Crystal record: Zr3W3Ge2Si (P-62m)

Zr3W3Ge2Si was modelled from Ti3Mo3Ge2Si (P-62m; itself a constructed crystal) by replacing Mo by W, then replacing Ti by Zr.

The geometry is from r2SCAN (our DFT code, 500 eV cutoff) under symmetry constraints. Values from the hybrid HSE06 (our DFT code), PBEsol (our DFT code) and the machine-learned potential MACE-MPA-0 follow a separate relaxation.

Computing times, on virtual CPUs of a shared AMD EPYC server
Method | k-points | One run
r2SCAN (our DFT code) | 5×5×9 | 40 s on 1 CPU
PBEsol (our DFT code) | 5×5×9 | 28 s on 1 CPU
SCAN (GPAW) | 5×5×9 | not given
rMS-RPBEl (VASP) | 5×5×9 | not given
HSE06 (our DFT code) | 5×5×9 | 64 s on 6 CPUs
MACE-MPA-0 | n/a | under 1 s on 1 CPU
One run is the wall time to compute the 9-atom cell from scratch, at fixed geometry with those k-points, plus any analysis of its bands, orbitals and charges, which differs between methods.

HSE06 tends to make a metal's bands too wide and its moments too large, so a GGA is often nearer to measurement. The density of states is a broadened average over interpolated bands, and can be 20% or more from the value at the Fermi level itself.

data_Zr3W3Ge2Si
_symmetry_space_group_name_H-M 'P-62m'
_symmetry_Int_Tables_number 189
_cell_length_a 7.138
_cell_length_b 7.138
_cell_length_c 3.494
_cell_angle_alpha 90
_cell_angle_beta 90
_cell_angle_gamma 120
loop_
_atom_site_label
_atom_site_fract_x
_atom_site_fract_y
_atom_site_fract_z
Si1 0 0 0
Zr1 0 0.3933 0
Ge1 0.3333 0.6667 0.5
W1 0 0.7485 0.5

At 0 K, r2SCAN finds no imaginary vibration at the zone centre.

Property | r2SCAN | HSE06 | PBEsol | MACE-MPA-0
Formation energy (eV/atom) | −0.493 | −0.508 | −0.523 | −0.526
Volume per atom (Å³) | 17.13 | 17.02 | 16.79 | 17.20
Bulk modulus (GPa) | n/a | 191 | 194 | 183
Density of states at E_F (states/eV per atom) | 0.97 | 0.67 | 0.98 | n/a
Shear modulus (GPa) | n/a | 88 | 91 | 92
Debye temperature from elasticity (K) | n/a | 369 | 374 | 376
Highest phonon at Γ (cm⁻¹) | 426 | 427 | 434 | 430

It has no band gap in r2SCAN, and the states at the Fermi level are mainly W d and Zr d. It has none in HSE06 either.